Relaxed point defects in LaAuO (P4/nmm)

Each is one defect in a periodic cell, named by the atoms that it adds and removes. Nearby atoms may have rearranged, and its site needn't be the most stable one. Unless it was free, the lattice is the bulk crystal's, which may come from another functional.

Ba in place of one La atom (Au16BaLa15O16, charge +1), relaxed in r2SCAN:
48
Lattice="0 8.1002 -7.5616 8.1002 0 -7.5616 -8.1002 0 -7.5616" pbc="T T T"
Au -1.149 6.938 -19.486
Au 0.999 5.119 -18.281
La -1.007 3.033 -16.454
La 3.034 7.096 -16.414
La -1.009 7.084 -16.341
La -5.067 7.095 -16.22
O 1.009 3.104 -15.281
O -1.028 5.056 -15.155
O 3.061 5.082 -15.167
O 5.047 7.067 -15.162
O -3.027 3.056 -15.147
O -5.048 5.036 -15.094
O -3.007 7.077 -15.094
O 1.025 7.099 -15.127
La 1.021 5.035 -14.071
La -3.031 5.06 -13.888
La 5.059 5.065 -13.903
Ba 1.005 1.017 -13.67
Au -5.012 3.066 -12.002
Au -4.944 6.97 -11.994
Au -1.013 7.053 -12.01
Au 3.172 3.152 -11.925
Au -1.09 3.09 -11.573
Au 3.023 7.09 -11.628
Au -3.01 0.996 -11.098
Au 1.02 5.009 -11.101
Au 5.006 1.022 -10.717
Au -3.024 5.082 -10.676
Au 5.039 5.064 -10.688
Au 0.96 1.082 -10.478
La -5.066 3.027 -8.828
La 3.046 3.038 -8.775
La -1.001 7.093 -8.83
La -1.013 3.043 -8.621
O 7.021 1.017 -7.722
O -4.944 1.03 -7.645
O 3.032 1.003 -7.562
O 0.998 6.971 -7.646
O -1.022 1.001 -7.513
O -3.046 3.044 -7.529
O 1.028 3.051 -7.507
O -1.018 5.075 -7.528
La 5.095 1.005 -6.503
La -3.056 1.009 -6.285
La 1.011 1.015 -6.313
La 1.018 5.085 -6.283
Au -1.02 3.04 -4.464
Au 1.037 1.015 -3.177

Ba in place of one La atom (Au36BaLa35O36, charge -1), relaxed in r2SCAN:
108
Lattice="0 12.1503 -7.5616 12.1503 0 -7.5616 -12.1503 0 -7.5616" pbc="T T T"
Au -1.161 10.988 -19.513
Au 3.167 11.007 -19.523
Au 1.016 9.154 -18.26
Au -3.09 9.06 -18.245
La -1.008 3.033 -16.356
La -5.063 7.087 -16.356
La -1.019 7.089 -16.363
La 3.042 7.091 -16.363
La -9.118 11.141 -16.356
La -5.061 11.13 -16.363
La 7.084 11.132 -16.362
La -1.014 11.138 -16.336
La 3.038 11.139 -16.335
O 1.01 3.139 -15.212
O -1.033 5.085 -15.128
O 3.056 5.084 -15.129
O -3.04 7.096 -15.127
O 1.012 7.09 -15.138
O 5.065 7.096 -15.129
O -5.053 9.11 -15.127
O -1.014 9.111 -15.119
O 3.04 9.112 -15.117
O 7.077 9.108 -15.132
O -7.066 11.116 -15.127
O -3.041 11.132 -15.118
O 1.011 11.132 -15.098
O 5.064 11.135 -15.113
O 9.09 11.118 -15.128
La -3.048 5.073 -13.898
La 1.011 5.057 -13.922
La 5.073 5.074 -13.905
La -7.078 9.103 -13.898
La -3.04 9.109 -13.884
La 1.013 9.101 -13.887
La 5.067 9.108 -13.886
La 9.101 9.101 -13.906
Ba 1.013 1.012 -13.658
Au -5.057 3.036 -12.008
Au 7.072 3.03 -12.004
Au -1.143 3.168 -11.964
Au 3.185 3.185 -11.95
Au -9.112 7.093 -12.009
Au -5.061 7.088 -12.01
Au -1.012 7.083 -12.009
Au 3.033 7.072 -12.004
Au 7.087 7.088 -12
Au 11.142 7.101 -12.006
Au -5.067 11.136 -12.008
Au -1.016 11.132 -12.001
Au 3.043 11.132 -12.006
Au 7.103 11.142 -12.005
Au -7.06 1.011 -10.706
Au -2.997 1.019 -10.697
Au 5.022 1.009 -10.698
Au 1.005 5.024 -10.698
Au -11.14 5.091 -10.706
Au -7.093 5.057 -10.685
Au -3.076 5.1 -10.671
Au 5.115 5.114 -10.683
Au 9.104 5.069 -10.686
Au -7.049 9.074 -10.672
Au -3.033 9.117 -10.683
Au 1.012 9.083 -10.706
Au 5.069 9.105 -10.685
Au 1.011 1.024 -10.446
La -9.122 3.029 -8.795
La -5.061 3.042 -8.8
La -1.015 3.039 -8.77
La 3.039 3.04 -8.773
La 7.084 3.045 -8.8
La -5.063 7.086 -8.804
La -1.019 7.083 -8.801
La 3.044 7.083 -8.8
La -1.005 11.145 -8.795
O -9.009 1.011 -7.654
O 11.035 1.014 -7.653
O 1.013 11.033 -7.65
O -5.061 1.012 -7.58
O 7.084 1.013 -7.579
O 5.064 3.04 -7.552
O -7.069 3.055 -7.565
O 9.089 3.057 -7.564
O -5.053 5.066 -7.568
O -1.015 5.065 -7.551
O 3.041 5.065 -7.554
O 7.079 5.066 -7.565
O -3.043 7.076 -7.567
O 1.011 7.082 -7.577
O 5.065 7.077 -7.563
O -1.031 9.091 -7.568
O 3.058 9.089 -7.567
O -1.02 1.012 -7.534
O 3.045 1.015 -7.537
O -3.043 3.037 -7.548
O 1.012 3.044 -7.534
La -7.094 1.011 -6.36
La 9.117 1.012 -6.36
La 1.013 9.116 -6.359
La -3.056 1.005 -6.322
La 1.013 1.013 -6.313
La 5.074 1.014 -6.322
La -3.043 5.066 -6.323
La 1.013 5.075 -6.322
La 5.066 5.066 -6.321
Au -1.016 3.04 -4.445
Au 3.043 3.041 -4.439
Au -3.066 1.013 -3.144
Au 1.013 1.01 -3.138

One interstitial H atom (Au12HLa12O12), relaxed in r2SCAN with the lattice free:
37
Lattice="-8.1282 -0.0002 0.0005 -4.0642 0.1482 -7.5715 0.0007 -12.2426 0.2365" pbc="T T T"
O -9.153 -2.931 -7.506
O -9.153 -11.127 -7.321
La -11.203 -7.013 -6.297
La -7.102 -7.013 -6.297
La -11.208 -2.922 -6.306
La -7.097 -2.922 -6.306
La -11.204 -11.12 -6.134
La -7.1 -11.12 -6.134
H -9.15 -8.954 -5.041
Au -5.086 -4.911 -4.373
Au -9.151 -4.847 -4.385
Au -5.088 -1.004 -4.446
Au -9.153 -0.849 -4.446
Au -5.09 -9.351 -4.288
Au -9.152 -7.712 -3.865
Au -6.577 -7.143 -3.106
Au -3.599 -7.145 -3.107
Au -7.098 -3.106 -3.115
Au -3.076 -3.105 -3.116
Au -7.035 -11.379 -2.913
Au -3.141 -11.378 -2.913
La -1.025 -1.103 -1.261
La -1.024 -5.165 -1.209
La -5.089 -1.084 -1.209
La -1.024 -9.316 -1.107
La -5.088 -5.104 -1.121
La -5.088 -9.294 -1.048
O -1.024 -7.206 0.02
O -7.139 -5.141 0.048
O -3.038 -5.141 0.048
O -1.024 -3.108 -0.005
O -7.129 -1.062 -0.001
O -3.048 -1.061 -0.001
O -7.137 -9.246 0.143
O -3.04 -9.246 0.143
O -5.089 -7.179 0.088
O -1.024 -11.292 0.182

One O vacancy (Au20La20O19), relaxed in r2SCAN:
59
Lattice="4.0501 8.1002 -7.5616 4.0501 8.1002 7.5616 8.1002 -4.0501 7.5616" pbc="T T T"
La 4.913 9.097 -6.183
Au 7.077 7.177 -4.453
Au 5.053 5.12 -3.146
Au 5.046 9.147 -3.067
La 3.022 3.187 -1.379
La 7.063 7.084 -1.236
La 7.113 11.142 -1.236
O 4.926 2.915 -0.011
O 7.023 5.017 -0.019
O 11.129 5.047 0.037
O 3.022 5.071 -0.037
O 5.033 7.099 0.017
O 9.101 7.058 -0.017
O 7.088 9.113 0
O 9.143 11.126 0.017
O 7.152 13.208 -0.019
La 5.023 5.046 1.227
La 9.061 5.039 1.223
La 5.059 9.138 1.236
La 9.117 9.088 1.236
La 9.152 13.18 1.227
La 5.212 1.028 1.379
Au 3.048 2.948 3.108
Au 11.106 3.021 3.135
Au 7.119 3.054 3.135
Au 7.053 7.072 3.067
Au 11.08 7.078 3.146
Au 11.134 11.14 3.13
Au 7.122 11.154 3.067
Au 9.096 1.044 4.426
Au 5.073 5.005 4.415
Au 9.129 5.031 4.426
Au 13.161 9.109 4.432
Au 5.079 0.978 4.494
Au 5.152 9.124 4.453
Au 9.023 9.102 4.453
La 7.103 6.938 6.183
La 7.105 -1.052 6.334
La 7.112 2.986 6.339
La 11.114 3.09 6.339
La 11.121 7.127 6.334
La 11.107 11.116 6.299
La 15.219 11.16 6.299
O 7.103 5.054 7.525
O 13.174 7.118 7.545
O 13.163 11.138 7.504
O 9.235 -1.149 7.572
O 7.133 0.948 7.581
O 9.113 3.038 7.619
O 11.092 5.127 7.581
O 5.199 7.21 7.551
O 8.99 7.224 7.572
O 11.146 9.128 7.598
La 9.135 0.982 8.824
La 9.091 5.094 8.824
La 13.215 9.137 8.784
Au 11.141 3.036 10.691
Au 11.195 7.098 10.708
Au 9.115 5.066 11.993

One O vacancy (Au36La36O35, charge +2), relaxed in r2SCAN:
107
Lattice="0 12.1503 -7.5616 12.1503 0 -7.5616 -12.1503 0 -7.5616" pbc="T T T"
Au -1.055 11.115 -19.565
Au 3.039 11.22 -19.608
Au -3.063 9.128 -18.25
Au 1.012 9.157 -18.274
La 3.037 7.131 -16.379
La -1.018 11.137 -16.35
La 3.038 11.139 -16.35
La 7.093 11.135 -16.351
La -0.993 3.01 -16.345
La -5.069 7.093 -16.349
La -1.007 7.084 -16.349
La -5.084 11.167 -16.343
O 3.038 5.07 -15.182
O -1.019 1.014 -15.067
O 1.156 2.894 -15.123
O -3.027 3.032 -15.123
O -0.97 5.022 -15.124
O -5.057 5.069 -15.124
O -7.094 7.099 -15.122
O -3.039 7.087 -15.122
O 1.017 7.075 -15.121
O 5.056 7.075 -15.122
O -1.017 9.109 -15.124
O 3.038 9.116 -15.129
O 7.093 9.108 -15.124
O -5.104 9.156 -15.124
O -3.05 11.142 -15.122
O 1.008 11.134 -15.122
O 5.067 11.133 -15.122
O 9.124 11.143 -15.122
O -10.994 11.283 -15.123
O -7.232 11.281 -15.121
La 1.041 5.042 -13.902
La 5.034 5.043 -13.903
La -3.033 5.057 -13.897
La -7.116 9.133 -13.902
La -3.042 9.118 -13.897
La 1.012 9.108 -13.896
La 5.066 9.107 -13.895
La 9.116 9.118 -13.896
La 0.848 1.013 -13.728
Au 3.04 11.133 -12.063
Au -5.107 3.037 -11.973
Au 3.036 2.954 -12.047
Au -1.057 3.059 -12.004
Au 7.131 3.063 -12.004
Au -9.116 7.121 -12.017
Au -5.078 7.114 -11.994
Au -0.995 7.062 -11.995
Au 3.041 7.054 -12.016
Au 7.073 7.054 -11.996
Au 11.154 7.121 -11.997
Au -5.019 11.115 -12.004
Au -0.968 11.139 -11.973
Au 7.051 11.123 -11.977
Au -3.073 1.015 -10.67
Au -3.072 5.05 -10.689
Au 0.997 5.027 -10.706
Au 5.061 5.018 -10.712
Au 9.138 5.049 -10.689
Au -11.161 5.104 -10.681
Au -7.064 5.105 -10.68
Au -3.006 9.129 -10.688
Au 0.988 9.073 -10.681
Au 5.085 9.072 -10.68
Au -7.077 9.151 -10.707
Au -7.171 1.013 -10.636
Au 1.007 1.014 -10.622
Au 5.066 1.013 -10.621
La -9.113 3.203 -8.957
La 3.038 10.974 -8.956
La -5.084 3.01 -8.782
La -1.02 3.04 -8.789
La 3.037 3.036 -8.789
La 7.092 3.039 -8.789
La 3.037 7.045 -8.818
La -5.069 7.083 -8.787
La -1.009 7.094 -8.788
La -0.994 11.168 -8.783
O -1.01 1.014 -7.558
O 3.038 1.013 -7.562
O 7.086 1.013 -7.558
O -7.234 2.892 -7.56
O -3.051 3.032 -7.561
O 1.007 3.042 -7.561
O 5.066 3.041 -7.56
O -5.105 5.021 -7.562
O -1.018 5.07 -7.564
O 3.038 5.062 -7.568
O -3.039 7.088 -7.56
O 1.017 7.101 -7.561
O 3.038 9.108 -7.621
O -0.971 9.157 -7.563
O -5.056 1.014 -7.504
La -2.994 1.013 -6.306
La 1.014 1.013 -6.335
La 5.061 1.012 -6.334
La 9.069 1.013 -6.306
La -3.042 5.058 -6.335
La 1.01 5.069 -6.335
La 5.064 5.068 -6.335
La 1.04 9.134 -6.343
La -6.923 1.013 -6.166
Au 3.038 3.043 -4.502
Au -0.975 3.052 -4.417
Au -3.005 1.011 -3.107
Au 1.094 1.016 -3.076

One O vacancy (Au16La16O15, charge +2), relaxed in HSE06:
47
Lattice="0 8.1002 -7.5616 8.1002 0 -7.5616 -8.1002 0 -7.5616" pbc="T T T"
Au -1.096 7.021 -19.536
Au 1.018 5.122 -18.324
La -5.064 6.927 -16.499
La 3.035 7.119 -16.357
La -1.001 3.022 -16.317
La -1.027 7.107 -16.32
O 3.032 5.07 -15.186
O -1.02 1.02 -15.065
O 1.135 2.913 -15.123
O -3.032 3.045 -15.122
O -1.012 5.065 -15.124
O 1.002 7.079 -15.123
O 5.066 7.083 -15.123
O -6.952 7.226 -15.125
O -3.163 7.21 -15.124
La 1.031 5.049 -13.93
La -3.056 5.077 -13.931
La 5.04 5.051 -13.94
La 0.848 1.012 -13.75
Au 3.058 2.946 -12.024
Au -5.06 3.096 -12.044
Au 3.032 7.027 -12.045
Au -5.082 7.173 -12.025
Au -1.069 3.035 -11.93
Au -0.956 7.09 -11.93
Au 5.05 5.002 -10.761
Au -3.123 1.039 -10.667
Au 0.949 4.982 -10.711
Au -2.978 5.145 -10.714
Au 0.954 1.011 -10.646
Au 5.12 1.019 -10.645
La -5.063 3.198 -8.934
La 3.037 3.007 -8.796
La -1.027 3.015 -8.747
La -1.001 7.108 -8.746
O 3.039 1.014 -7.564
O -3.175 2.902 -7.56
O 1.006 3.043 -7.56
O -1.013 5.063 -7.563
O 3.044 5.058 -7.624
O -1.005 1.007 -7.501
La 1.034 5.078 -6.381
La 1.048 1.011 -6.33
La 5.03 1.013 -6.327
La -2.881 1.013 -6.193
Au -0.928 3.102 -4.417
Au 1.091 0.998 -3.103

One O vacancy (Au16La16O15, charge +1, atomic moments summing to 0.3 μB), loosely relaxed in HSE06:
47
Lattice="0 8.1002 -7.5616 8.1002 0 -7.5616 -8.1002 0 -7.5616" pbc="T T T"
Au -1.088 7.014 -19.536
Au 1.039 5.125 -18.298
La -5.069 6.985 -16.411
La -1.01 3.033 -16.33
La -1.024 7.091 -16.332
La 3.025 7.099 -16.348
O -1.027 1.018 -15.111
O -3.038 3.041 -15.12
O 1.07 2.973 -15.118
O -1.02 5.063 -15.12
O 3.025 5.069 -15.139
O -3.107 7.148 -15.12
O 0.998 7.082 -15.118
O 5.06 7.081 -15.121
O -7.029 7.151 -15.121
La -3.052 5.068 -13.913
La 1.012 5.054 -13.915
La 5.046 5.057 -13.92
La 0.901 1.01 -13.833
Au 2.996 2.921 -12.016
Au -1.072 3.001 -11.951
Au -5.07 3.08 -12.002
Au 3.032 7.04 -12.002
Au -0.962 7.122 -11.954
Au -5.03 7.204 -12.018
Au -3.158 0.984 -10.667
Au 0.958 1.011 -10.685
Au 5.098 1.019 -10.679
Au 0.943 4.988 -10.717
Au 5.02 5.001 -10.734
Au -2.987 5.136 -10.716
La -5.069 3.139 -8.851
La -1.024 3.028 -8.764
La 3.031 3.026 -8.786
La -1.016 7.095 -8.763
O 3.034 1.013 -7.56
O -3.114 2.969 -7.559
O 0.998 3.04 -7.558
O -1.019 5.062 -7.56
O 3.038 5.056 -7.575
O -1.013 1.005 -7.544
La 1.016 5.065 -6.357
La -2.946 1.012 -6.271
La 1.02 1.009 -6.333
La 5.046 1.013 -6.33
Au -0.955 3.102 -4.413
Au 1.117 1.045 -3.106

One Au vacancy (Au15La16O16, charge +1), loosely relaxed in r2SCAN:
47
Lattice="0 8.1002 -7.5616 8.1002 0 -7.5616 -8.1002 0 -7.5616" pbc="T T T"
Au -1.071 7.021 -19.494
Au 0.984 5.095 -18.26
La 3.075 7.044 -16.374
La -1 3.018 -16.34
La -1.058 7.041 -16.35
La -5.077 7.102 -16.348
O 1.015 7.093 -15.205
O -1.005 1.004 -15.089
O -3.038 3.04 -15.122
O 1.014 3.026 -15.084
O -5.061 5.066 -15.125
O -1.015 5.057 -15.124
O 3.037 5.054 -15.13
O -7.093 7.092 -15.086
O -3.043 7.08 -15.122
O 5.065 7.085 -15.127
La 1.008 1.01 -13.854
La -3.038 5.06 -13.867
La 1.012 5.082 -13.893
La 5.063 5.059 -13.911
Au -5.11 2.99 -12.025
Au -1.06 3.091 -12.006
Au -5.024 7.029 -12.011
Au -0.969 7.123 -12.017
Au 3.035 7.093 -12.008
Au 3.107 3.104 -11.928
Au -2.997 0.988 -10.699
Au 5.017 1.03 -10.698
Au 1.038 5.027 -10.698
Au -3.043 5.058 -10.667
Au 5.063 5.069 -10.728
La -5.084 3.015 -8.795
La -1.05 3.073 -8.811
La 3.078 3.078 -8.788
La -0.998 7.101 -8.798
O -1.001 1.013 -7.648
O 3.024 1.005 -7.648
O -3.043 3.033 -7.568
O 1.009 3.022 -7.644
O -1.012 5.065 -7.569
O -5.072 1.013 -7.524
La 1.011 1.008 -6.377
La -3.013 1.01 -6.334
La 5.038 1.014 -6.336
La 1.012 5.036 -6.332
Au -1.009 3.023 -4.445
Au 1.008 1.007 -3.152

One Au vacancy (Au15La16O16, charge +3), loosely relaxed in r2SCAN:
47
Lattice="0 8.1002 -7.5616 8.1002 0 -7.5616 -8.1002 0 -7.5616" pbc="T T T"
Au -0.903 7.023 -19.491
Au 1.108 5.199 -18.343
La -0.971 7.112 -16.385
La 3.138 7.154 -16.408
La -0.926 3.11 -16.333
La -4.977 7.183 -16.326
O 3.12 5.151 -15.165
O 1.096 7.171 -15.226
O 5.135 7.157 -15.19
O -0.914 1.102 -15.064
O -2.953 3.115 -15.121
O -0.923 5.14 -15.129
O -4.972 5.16 -15.119
O -6.987 7.188 -15.052
O -2.941 7.181 -15.121
O 1.078 3.097 -15.048
La -2.949 5.149 -13.928
La 5.148 5.149 -13.929
La 1.096 5.163 -13.906
La 1.097 1.091 -13.758
Au -1.074 3.247 -12.064
Au -4.856 7.043 -12.053
Au 3.354 7.056 -12.015
Au 3.054 3.198 -11.908
Au -4.065 3.276 -11.588
Au -1.833 7.035 -11.627
Au 0.784 7.861 -11.24
Au -2.705 0.942 -10.764
Au 4.865 1.229 -10.761
Au 1.116 5.067 -10.776
Au 5.128 5.142 -10.729
La -0.946 3.141 -8.849
La 3.171 3.182 -8.811
La -5.025 3.087 -8.68
La -0.883 7.205 -8.699
O -0.918 1.102 -7.666
O 3.118 1.094 -7.659
O 1.097 3.124 -7.669
O -2.945 3.131 -7.614
O -0.932 5.146 -7.622
O -4.987 1.09 -7.49
La 1.097 1.099 -6.495
La 5.132 1.084 -6.352
La -2.927 1.114 -6.347
La 1.097 5.127 -6.345
Au -1.099 3.309 -4.465
Au 1.44 2.378 -3.691

One Au vacancy (Au15La16O16, charge +3), relaxed in HSE06:
47
Lattice="0 8.1002 -7.5616 8.1002 0 -7.5616 -8.1002 0 -7.5616" pbc="T T T"
Au -0.908 6.996 -19.423
Au 1.129 5.204 -18.369
La -0.964 7.122 -16.364
La 3.137 7.157 -16.394
La -0.915 3.112 -16.311
La -4.988 7.182 -16.312
O 3.12 5.154 -15.172
O 1.099 7.179 -15.225
O 5.141 7.16 -15.193
O -2.956 3.11 -15.133
O -0.919 5.144 -15.13
O -4.982 5.151 -15.131
O -2.948 7.183 -15.134
O -0.907 1.103 -15.049
O 1.081 3.099 -15.033
O -6.988 7.193 -15.036
La -2.954 5.147 -13.963
La 5.147 5.146 -13.957
La 1.099 5.172 -13.92
La 1.1 1.097 -13.763
Au -1.083 3.27 -12.024
Au -4.825 7.018 -12.032
Au 3.359 7.048 -11.995
Au 3.079 3.253 -11.862
Au -4.049 3.312 -11.574
Au -1.854 6.985 -11.592
Au 0.761 7.864 -11.244
Au -2.669 0.946 -10.818
Au 4.842 1.231 -10.829
Au 1.091 5.072 -10.811
Au 5.132 5.128 -10.768
La -0.944 3.134 -8.833
La 3.163 3.172 -8.803
La -5.028 3.09 -8.671
La -0.877 7.205 -8.677
O -0.92 1.102 -7.658
O 3.118 1.092 -7.657
O 1.095 3.118 -7.67
O -2.945 3.132 -7.627
O -0.926 5.142 -7.618
O -4.997 1.09 -7.487
La 1.099 1.1 -6.501
La -2.934 1.11 -6.374
La 5.128 1.085 -6.373
La 1.098 5.12 -6.361
Au -1.123 3.287 -4.433
Au 1.442 2.386 -3.688

One Au vacancy (Au15La16O16, charge +1), relaxed in HSE06:
47
Lattice="0 8.1002 -7.5616 8.1002 0 -7.5616 -8.1002 0 -7.5616" pbc="T T T"
Au -1.043 7.05 -19.451
Au 0.991 5.1 -18.295
La 3.081 7.041 -16.36
La -0.999 3.02 -16.323
La -1.06 7.04 -16.326
La -5.078 7.099 -16.323
O 1.016 7.093 -15.215
O -1.006 1.005 -15.094
O -3.033 3.045 -15.115
O 1.015 3.028 -15.093
O -5.053 5.066 -15.115
O -1.024 5.054 -15.117
O 3.038 5.052 -15.122
O -7.094 7.09 -15.092
O -3.046 7.071 -15.112
O 5.068 7.083 -15.118
La 1.011 1.01 -13.868
La -3.038 5.058 -13.867
La 1.004 5.079 -13.917
La 5.062 5.058 -13.922
Au -5.104 2.991 -11.983
Au -1.068 3.102 -12.024
Au -5.015 7.014 -12.027
Au -0.97 7.123 -11.982
Au 3.036 7.091 -11.982
Au 3.078 3.073 -11.889
Au 5.061 5.067 -10.751
Au -2.991 0.997 -10.735
Au 5.011 1.021 -10.735
Au 1.031 5.022 -10.735
Au -3.042 5.06 -10.657
La -5.08 3.018 -8.777
La -1.059 3.078 -8.8
La 3.082 3.08 -8.766
La -0.998 7.101 -8.777
O -1.006 1.016 -7.655
O 3.029 1.005 -7.654
O 1.005 3.025 -7.656
O -3.046 3.034 -7.557
O -1.015 5.068 -7.56
O -5.069 1.014 -7.532
La -3.019 1.003 -6.353
La 1.01 1.01 -6.405
La 5.043 1.017 -6.354
La 1.016 5.038 -6.353
Au -1.01 3.026 -4.417
Au 1.009 1.009 -3.169

One Au vacancy (Au15La16O16, atomic moments summing to 0.3 μB), relaxed in HSE06:
47
Lattice="0 8.1002 -7.5616 8.1002 0 -7.5616 -8.1002 0 -7.5616" pbc="T T T"
Au -1.042 7.051 -19.457
Au 1.026 5.062 -18.31
La 3.089 7.031 -16.363
La -0.99 3.012 -16.327
La -1.061 7.037 -16.327
La -5.087 7.108 -16.327
O 1.015 7.093 -15.217
O -1.004 1.008 -15.079
O -3.033 3.042 -15.117
O 1.014 3.025 -15.076
O -5.055 5.066 -15.119
O -1.022 5.054 -15.12
O 3.04 5.054 -15.11
O -7.092 7.092 -15.075
O -3.046 7.075 -15.115
O 5.066 7.082 -15.107
La 1.01 1.01 -13.856
La -3.038 5.058 -13.863
La 0.997 5.089 -13.909
La 5.063 5.058 -13.917
Au -5.092 3.002 -11.978
Au -1.081 3.12 -12.01
Au -5 7 -12.015
Au -0.981 7.115 -11.979
Au 2.995 7.13 -11.986
Au 3.074 3.067 -11.895
Au 5.058 5.067 -10.779
Au -3.031 1.029 -10.749
Au 5.051 0.989 -10.747
Au -3.043 5.06 -10.692
Au 0.998 5.06 -10.75
La -5.08 3.018 -8.778
La -1.067 3.087 -8.801
La 3.083 3.082 -8.765
La -0.998 7.101 -8.778
O -1.005 1.013 -7.661
O 3.029 1.006 -7.659
O 1.007 3.026 -7.66
O -1.015 5.065 -7.55
O -5.072 1.012 -7.516
O -3.045 3.036 -7.546
La 1.011 1.012 -6.396
La -3.008 0.996 -6.346
La 5.033 1.025 -6.347
La 1.024 5.027 -6.347
Au -0.973 2.989 -4.42
Au 1.01 1.01 -3.189

One interstitial O atom (Au16La16O17, charge -2), loosely relaxed in r2SCAN:
49
Lattice="0 8.1002 -7.5616 8.1002 0 -7.5616 -8.1002 0 -7.5616" pbc="T T T"
Au -0.892 7.223 -19.527
Au 0.905 5.167 -18.286
La -1.11 3.076 -16.45
La -5.025 6.988 -16.449
La 2.995 7.122 -16.357
La -1.008 7.103 -16.234
O 0.928 3.046 -15.416
O 3.04 5.061 -15.248
O 5.062 7.092 -15.161
O -3.058 3.032 -15.096
O -5.072 5.042 -15.093
O -1.023 5.036 -15.086
O -3.068 7.078 -15.077
O 1.031 7.049 -15.037
La 1.084 1.084 -13.979
La 5.052 5.054 -14.013
La 1.092 4.872 -13.919
La -3.024 5.078 -13.862
O 2.726 2.669 -13.372
Au 3.045 6.918 -12.061
Au -0.983 2.931 -12.021
Au -4.951 3.127 -12.043
Au -1.048 7.023 -12.013
Au -5.164 7.101 -12.017
Au 3.557 3.565 -11.587
Au 5.365 5.395 -10.785
Au -2.946 0.916 -10.734
Au 0.973 0.98 -10.661
Au 5.004 1.035 -10.711
Au 1.039 4.993 -10.717
Au -2.999 5.102 -10.691
La -5.079 3.024 -8.91
La -0.983 2.999 -8.796
La -1.001 7.098 -8.834
La 2.988 2.992 -8.699
O -5.057 0.928 -7.868
O 7.064 1.029 -7.659
O -3.042 3.044 -7.692
O -1.007 5.068 -7.601
O 1.024 7.062 -7.649
O -1.054 1.038 -7.48
O 3.022 0.982 -7.474
O 0.979 3.024 -7.467
La -3.245 1.105 -6.352
La 0.975 0.98 -6.259
La 5.123 0.988 -6.331
La 0.986 5.123 -6.324
Au -1.212 3.051 -4.497
Au 0.936 0.915 -3.169

One interstitial O atom (Au16La16O17), loosely relaxed in r2SCAN:
49
Lattice="0 8.1002 -7.5616 8.1002 0 -7.5616 -8.1002 0 -7.5616" pbc="T T T"
Au -1.107 6.99 -19.576
Au 1.062 5.314 -18.454
La -5.108 7.028 -16.453
La -1.049 7.054 -16.365
La 3.07 7.198 -16.333
La -1.048 3.045 -16.229
O 3.015 5.061 -15.163
O -3.101 7.037 -15.19
O 0.996 3.04 -15.121
O -1.051 5.063 -15.087
O 0.961 7.08 -15.14
O 5.061 7.067 -15.069
La 0.994 0.974 -13.931
La -3.123 5.044 -13.901
La 5.035 5.034 -13.924
La 1.006 5.081 -13.888
Au 2.981 3.125 -12.106
Au -5.17 3.032 -12.004
Au -1.029 2.999 -12.046
Au -5.125 7.054 -12.048
Au -1.075 7.068 -12.03
Au 3.004 7.051 -12.016
Au 5.553 1.781 -11.118
Au 0.825 0.799 -10.721
Au -3.08 0.993 -10.678
Au 0.953 5.002 -10.698
Au 5.04 5.009 -10.721
Au -3.11 5.097 -10.706
O 4.195 0.915 -9.836
La 3.053 2.847 -8.871
La -1.052 2.998 -8.865
La -5.104 3.056 -8.83
La -1.097 7.098 -8.841
O -5.123 0.985 -7.654
O 3.01 5.018 -7.656
O 0.96 7.068 -7.654
O -1.084 0.984 -7.598
O 7.059 0.99 -7.563
O -3.076 3.016 -7.605
O 0.945 2.972 -7.628
O -1.063 5.037 -7.641
O 5.023 3.003 -7.503
O 2.959 0.997 -7.346
La -3.123 0.957 -6.45
La 1.003 5.035 -6.503
La 0.918 0.993 -6.307
La 5.033 0.984 -6.267
Au -0.552 3.315 -4.179
Au 0.993 0.97 -3.116

One interstitial O atom (Au16La16O17, charge -1, atomic moments summing to 0.5 μB), loosely relaxed in r2SCAN:
49
Lattice="0 8.1002 -7.5616 8.1002 0 -7.5616 -8.1002 0 -7.5616" pbc="T T T"
Au -0.919 7.188 -19.458
Au 0.949 5.137 -18.286
La -1.095 3.056 -16.432
La -5.045 7.005 -16.435
La 2.998 7.119 -16.366
La -1.012 7.098 -16.23
O 0.942 3.039 -15.38
O 3.031 5.063 -15.25
O 5.061 7.094 -15.161
O -1.027 5.033 -15.098
O -3.074 7.076 -15.092
O 1.02 7.054 -15.052
La 1.091 1.088 -13.978
La 5.048 5.047 -14.039
La 1.086 4.89 -13.919
La -3.037 5.067 -13.865
O 2.762 2.682 -13.297
Au -4.992 3.099 -12.051
Au 3.03 6.975 -12.055
Au -0.982 2.96 -12.031
Au -1.055 7.029 -12.023
Au -5.14 7.1 -12.022
Au 3.597 3.587 -11.59
Au 5.351 5.374 -10.848
Au -2.977 0.962 -10.738
Au 0.961 0.964 -10.696
Au 5.055 0.999 -10.708
Au -3.018 5.091 -10.698
Au 1.02 5.051 -10.71
La -5.08 3.026 -8.921
La -0.985 3 -8.81
La -1.002 7.098 -8.83
La 2.989 2.992 -8.708
O -5.068 0.943 -7.838
O -3.039 3.038 -7.7
O 7.069 1.023 -7.621
O -1.005 5.064 -7.603
O 1.02 7.068 -7.612
O -1.049 1.029 -7.496
O 3.018 0.984 -7.494
O 0.981 3.02 -7.49
O 5.036 3.026 -7.547
O 3.023 5.038 -7.546
La -3.232 1.103 -6.35
La 0.974 0.982 -6.261
La 5.099 0.993 -6.331
La 0.992 5.098 -6.327
Au -1.146 3.031 -4.49
Au 0.925 0.923 -3.157
